Relaxed point defects in Al4SnO7 (Pmn21)

Each is one defect in a periodic cell, named by the atoms that it adds and removes. Nearby atoms may have rearranged, and its site needn't be the most stable one. Unless it was free, the lattice is the bulk crystal's, which may come from another functional.

In in place of one Sn atom (Al32InO56Sn7, charge +1), loosely relaxed in r2SCAN:
96
Lattice="0 -10.3546 0 0 -5.1773 9.9329 -12.64 0 0" pbc="T T T"
Al -9.607 -6.918 0.072
Al -3.036 -6.919 0.068
Al -11.116 -4.43 0.092
Al -1.525 -4.43 0.088
Al -9.533 -1.798 0.061
Al -3.109 -1.798 0.057
O -11.055 -0.948 0.386
O -1.587 -0.948 0.384
O -0.001 -8.987 0.468
O -0.001 -3.643 0.491
O -11.141 -6.148 0.637
O -1.503 -6.148 0.634
O -9.902 -8.546 0.793
O -2.739 -8.547 0.788
O -8.244 -6.256 0.842
O -4.402 -6.262 0.837
O -2.785 -3.371 0.848
O -8.183 -1.057 0.783
O -4.46 -1.059 0.779
O -9.858 -3.369 0.854
Sn -0.002 -1.825 1.649
In -0.002 -7.396 1.757
Al -7.88 -11.197 2.448
Al -4.763 -11.198 2.444
Al -9.497 -8.516 2.526
Al -3.146 -8.516 2.521
Al -7.836 -6.029 2.484
Al -4.807 -6.03 2.479
Al -9.395 -3.494 2.568
Al -3.245 -3.494 2.563
O -8.099 -9.51 2.945
O -4.544 -9.51 2.941
O -7.854 -4.311 2.889
O -4.785 -4.312 2.884
O -6.321 -11.82 2.986
O -6.321 -6.793 2.959
O -11.124 -8.691 3.22
O -1.517 -8.688 3.216
O -10.766 -4.172 3.308
O -1.869 -4.164 3.301
O -9.095 -1.878 3.293
O -3.547 -1.879 3.289
O -9.074 -6.992 3.356
O -3.567 -6.992 3.35
Sn -6.321 -8.607 4.174
Sn -6.318 -3.366 4.18
Al -11.165 -9.285 4.899
Al -1.475 -9.285 4.895
Al -9.545 -11.98 5
Al -3.096 -11.981 4.996
Al -11.116 -4.248 4.973
Al -1.521 -4.247 4.967
O -11.059 -11.035 5.122
O -1.582 -11.035 5.118
Al -9.544 -6.814 5.072
Al -3.097 -6.814 5.067
O -11.084 -5.969 5.415
O -1.556 -5.969 5.406
O 0.001 -3.495 5.426
O -0.001 -8.681 5.602
O -8.195 -11.362 5.813
O -4.446 -11.366 5.81
O -9.865 -8.446 5.793
O -2.776 -8.446 5.788
O -8.171 -6.167 5.817
O -4.471 -6.169 5.813
O -9.903 -3.2 5.794
O -2.736 -3.201 5.788
Sn -0.002 -11.915 6.475
Sn -0.003 -6.765 6.754
Al -9.409 -13.849 7.493
Al -3.23 -13.85 7.488
Al -7.846 -11.266 7.484
Al -4.794 -11.267 7.48
Al -9.417 -8.748 7.526
Al -3.222 -8.747 7.522
Al -7.852 -6.083 7.493
Al -4.789 -6.084 7.489
O -7.861 -9.541 7.862
O -4.777 -9.542 7.858
O -7.898 -4.352 7.884
O -4.742 -4.352 7.879
O -6.32 -12.003 7.977
O -6.32 -6.8 7.991
O -10.769 -14.603 8.193
O -1.871 -14.606 8.188
O -9.132 -12.266 8.295
O -3.506 -12.267 8.29
O -9.117 -7.137 8.269
O -3.523 -7.136 8.265
O -10.683 -9.548 8.359
O -1.954 -9.545 8.353
Sn -6.318 -13.846 9.163
Sn -6.318 -8.66 9.157
Al -1.556 -14.786 9.85
Al -11.084 -14.785 9.853

In in place of one Sn atom (Al32InO56Sn7, atomic moments summing to 0.7 μB), loosely relaxed in r2SCAN:
96
Lattice="0 -10.3546 0 0 -5.1773 9.9329 -12.64 0 0" pbc="T T T"
Al -11.111 -4.29 0.006
Al -1.53 -4.29 0.004
Al -9.532 -6.877 0.07
Al -3.108 -6.877 0.069
Al -9.537 -1.701 0.066
Al -3.104 -1.701 0.065
O -11.031 -6.001 0.428
O -1.609 -6.001 0.425
O -11.059 -0.854 0.408
O -1.581 -0.854 0.406
O 0 -8.81 0.513
O -0.001 -3.576 0.513
O -9.86 -8.477 0.825
O -2.782 -8.477 0.823
O -8.147 -6.238 0.82
O -4.493 -6.239 0.819
O -9.848 -3.296 0.831
O -2.793 -3.296 0.83
O -8.173 -1.023 0.818
O -4.468 -1.023 0.817
In -0.002 -6.927 1.553
Sn -0.001 -1.719 1.69
Al -7.845 -11.234 2.487
Al -4.795 -11.234 2.486
Al -9.413 -8.659 2.546
Al -3.227 -8.659 2.545
Al -7.841 -6.065 2.49
Al -4.8 -6.065 2.489
Al -3.233 -3.487 2.55
Al -9.408 -3.487 2.551
O -7.893 -9.514 2.901
O -4.748 -9.513 2.898
O -7.886 -4.342 2.891
O -4.755 -4.341 2.889
O -6.32 -6.779 3.018
O -6.32 -1.6 2.995
O -10.789 -9.317 3.298
O -1.851 -9.316 3.296
O -9.106 -7.061 3.312
O -3.535 -7.061 3.31
O -10.776 -4.158 3.303
O -1.864 -4.157 3.301
O -9.099 -1.888 3.313
O -3.541 -1.888 3.312
Sn -6.32 -8.634 4.194
Sn -6.32 -3.455 4.183
Al -9.553 -12.045 5.031
Al -3.088 -12.045 5.03
Al -11.116 -9.469 4.967
Al -1.524 -9.469 4.966
Al -9.555 -6.867 5.031
Al -3.086 -6.867 5.03
Al -11.115 -4.296 4.97
Al -1.525 -4.296 4.968
O -11.075 -11.191 5.375
O -1.566 -11.19 5.374
O -11.078 -6.018 5.379
O -1.562 -6.018 5.377
O 0 -8.747 5.475
O 0 -3.569 5.47
O -8.187 -11.369 5.78
O -4.454 -11.371 5.78
O -9.862 -8.466 5.796
O -2.779 -8.466 5.794
O -8.188 -6.192 5.779
O -4.453 -6.193 5.778
O -9.863 -3.287 5.796
O -2.777 -3.287 5.795
Sn -0.001 -12.078 6.67
Sn -0.001 -6.904 6.683
Al -7.846 -11.232 7.447
Al -4.795 -11.233 7.446
Al -7.845 -6.052 7.446
Al -4.797 -6.052 7.445
Al -9.408 -13.836 7.514
Al -3.233 -13.836 7.513
Al -9.411 -8.658 7.516
Al -3.23 -8.658 7.514
O -6.321 -11.955 7.949
O -7.891 -9.514 7.865
O -4.75 -9.514 7.862
O -6.321 -6.78 7.945
O -7.887 -4.333 7.861
O -4.755 -4.332 7.857
O -10.776 -14.513 8.261
O -1.866 -14.513 8.26
O -9.097 -12.239 8.279
O -3.545 -12.239 8.278
O -10.785 -9.315 8.269
O -1.857 -9.314 8.268
O -9.09 -7.063 8.279
O -3.552 -7.062 8.278
Sn -6.32 -8.622 9.149
Sn -6.32 -13.796 9.153
Al -11.108 -14.668 9.928
Al -1.532 -14.667 9.927

In in place of one Sn atom (Al64InO112Sn15, charge -1), relaxed in r2SCAN:
192
Lattice="0 -10.3546 -9.9329 0 10.3546 -9.9329 12.64 0 -9.9329" pbc="T T T"
O 10.698 0.914 -26.477
Al 9.553 -1.689 -24.764
Al 11.108 0.856 -24.826
O 11.074 -0.856 -24.377
O 9.847 -3.293 -24.006
O 8.184 -1.011 -24.018
O 9.877 1.89 -23.99
Al 7.846 -0.869 -22.35
Al 9.413 -3.471 -22.281
Al 4.799 -0.882 -22.346
Al 9.414 1.699 -22.275
O 6.326 -1.606 -21.851
O 4.765 0.836 -21.93
O 7.891 0.848 -21.934
O 10.809 -4.092 -21.547
O 9.094 -1.874 -21.519
O 10.777 1.029 -21.517
O 9.101 3.296 -21.507
O 10.769 6.199 -21.512
Sn 6.329 -3.447 -20.648
Sn 6.314 1.737 -20.638
Al 11.114 -4.305 -19.872
Al 1.519 0.874 -19.863
Al 11.116 0.886 -19.851
Al 9.535 -6.876 -19.782
Al 3.111 -1.707 -19.789
Al 9.555 -1.685 -19.8
Al 9.556 3.489 -19.788
Al 11.118 6.066 -19.846
O 10.98 -5.976 -19.457
O 1.596 -0.863 -19.464
O 11.073 -0.831 -19.446
O 11.076 4.342 -19.439
O 8.112 -6.27 -19.054
O 4.53 4.085 -19.053
O 9.828 -8.501 -19.05
O 9.862 -3.276 -19.036
O 4.486 -1.049 -19.04
O 8.188 -1.008 -19.048
O 2.814 1.854 -19.05
O 9.866 1.893 -19.019
O 8.189 4.155 -19.032
O 9.844 7.049 -19.025
Sn 0 -1.654 -18.187
Al 4.793 -6.061 -17.364
Al 7.839 -6.08 -17.383
Al 4.803 -0.886 -17.372
Al 7.848 -0.879 -17.38
Al 4.802 4.275 -17.381
Al 7.848 4.292 -17.365
Al 9.401 -8.68 -17.33
Al 3.239 -3.49 -17.304
Al 9.413 -3.485 -17.322
Al 3.24 1.675 -17.33
Al 9.413 1.694 -17.302
Al 9.402 6.863 -17.305
O 7.897 -4.355 -16.981
O 4.764 -4.34 -16.958
O 4.784 0.84 -16.982
O 7.893 0.839 -16.96
O 4.743 6.001 -16.98
O 7.878 6.013 -16.958
O 6.328 -1.611 -16.871
O 6.313 -6.784 -16.849
O 6.328 3.571 -16.848
O 1.88 -4.177 -16.553
O 10.761 6.177 -16.553
O 9.092 -7.086 -16.548
O 10.776 -4.115 -16.536
O 3.552 -1.894 -16.543
O 9.09 -1.89 -16.548
O 1.944 0.913 -16.544
O 10.777 1.022 -16.548
O 3.549 3.27 -16.546
O 9.104 3.291 -16.538
O 9.089 8.459 -16.544
Sn 6.324 -8.638 -15.674
Sn 6.338 -3.461 -15.684
Sn 6.317 1.716 -15.674
Sn 6.302 6.893 -15.684
Al 1.53 -4.299 -14.886
Al 11.116 -4.291 -14.878
Al 1.533 0.857 -14.893
Al 11.113 0.881 -14.88
Al 1.523 6.065 -14.877
Al 11.112 6.056 -14.886
Al 3.088 -6.868 -14.817
Al 9.556 -6.875 -14.835
Al 3.088 -1.689 -14.829
Al 9.552 -1.699 -14.832
Al 3.084 3.48 -14.834
Al 9.553 3.486 -14.818
O 1.568 -6.017 -14.464
O 11.061 -6.007 -14.461
O 11.071 -0.842 -14.48
O 1.579 4.349 -14.46
O 11.073 4.337 -14.465
O 0.001 -3.575 -14.393
O 1.567 -0.855 -14.443
O 0 1.586 -14.418
O 4.456 -6.187 -14.075
O 8.187 -6.206 -14.078
O 2.795 -3.293 -14.073
O 4.456 -1.009 -14.082
O 8.189 -1.018 -14.08
O 2.763 1.891 -14.056
O 9.855 1.886 -14.059
O 4.452 4.148 -14.076
O 8.185 4.167 -14.076
O 4.451 9.337 -14.078
O 9.858 -3.288 -14.05
O 2.781 7.067 -14.048
Sn 0 -6.907 -13.164
Sn 0 -1.753 -13.159
Sn 0 3.434 -13.217
Al 4.792 -6.058 -12.405
Al 7.847 -6.061 -12.413
Al 4.794 -0.868 -12.415
Al 7.842 -0.882 -12.414
Al 4.794 4.294 -12.411
Al 7.849 4.296 -12.407
Al 3.239 -8.667 -12.337
Al 3.228 -3.471 -12.347
Al 9.403 -3.489 -12.337
Al 3.227 1.7 -12.341
Al 9.403 1.687 -12.337
Al 3.237 6.867 -12.335
O 4.742 -4.336 -11.99
O 7.882 -4.343 -11.997
O 4.75 0.85 -12
O 7.877 0.836 -11.998
O 4.759 6.013 -11.996
O 7.899 6.017 -11.991
O 6.322 -6.78 -11.91
O 6.315 -1.606 -11.917
O 6.319 3.576 -11.91
O 1.876 -9.36 -11.604
O 3.556 -7.074 -11.581
O 1.831 -4.092 -11.616
O 3.547 -1.873 -11.584
O 9.08 -1.895 -11.577
O 1.864 1.03 -11.583
O 10.765 0.994 -11.604
O 3.539 3.297 -11.572
O 9.085 3.28 -11.582
O 1.872 6.2 -11.578
O 3.56 8.46 -11.576
Sn 6.312 -3.447 -10.714
Sn 6.327 1.737 -10.705
Al 1.527 -4.304 -9.94
Al 3.085 -1.684 -9.865
Al 9.53 -1.707 -9.858
Al 1.524 0.887 -9.917
Al 11.123 0.873 -9.929
Al 3.084 3.49 -9.854
Al 1.522 6.067 -9.912
Al 3.107 -6.876 -9.848
O 1.662 -5.975 -9.524
O 11.046 -0.864 -9.533
O 1.568 -0.83 -9.511
O 1.564 4.343 -9.504
O 0.001 -8.878 -9.39
O 0.001 -3.551 -9.448
O 0 1.617 -9.419
O 0 6.792 -9.413
O 2.779 -3.275 -9.102
O 4.452 -1.007 -9.113
O 8.156 -1.049 -9.109
O 2.774 1.895 -9.085
O 4.451 4.156 -9.098
O 2.796 7.049 -9.091
Sn 0 -1.757 -8.235
Sn -0.001 3.458 -8.22
In 0.002 -6.876 -7.973
Al 3.226 -3.485 -7.388
Al 4.793 -0.878 -7.445
Al 7.838 -0.886 -7.441
Al 3.229 1.695 -7.369
O 4.748 0.84 -7.026
O 7.859 0.838 -7.049
O 6.312 -1.611 -6.938
O 1.863 -4.113 -6.602
O 3.55 -1.89 -6.614
O 1.864 1.023 -6.615
O 3.537 3.292 -6.604
Al 3.087 -1.699 -4.897
Al 1.528 0.881 -4.947
O 1.569 -0.841 -4.545
O -0.001 -3.573 -4.427
O 0.001 1.6 -4.443
O 2.786 1.886 -4.126
Sn -0.001 -1.715 -3.25
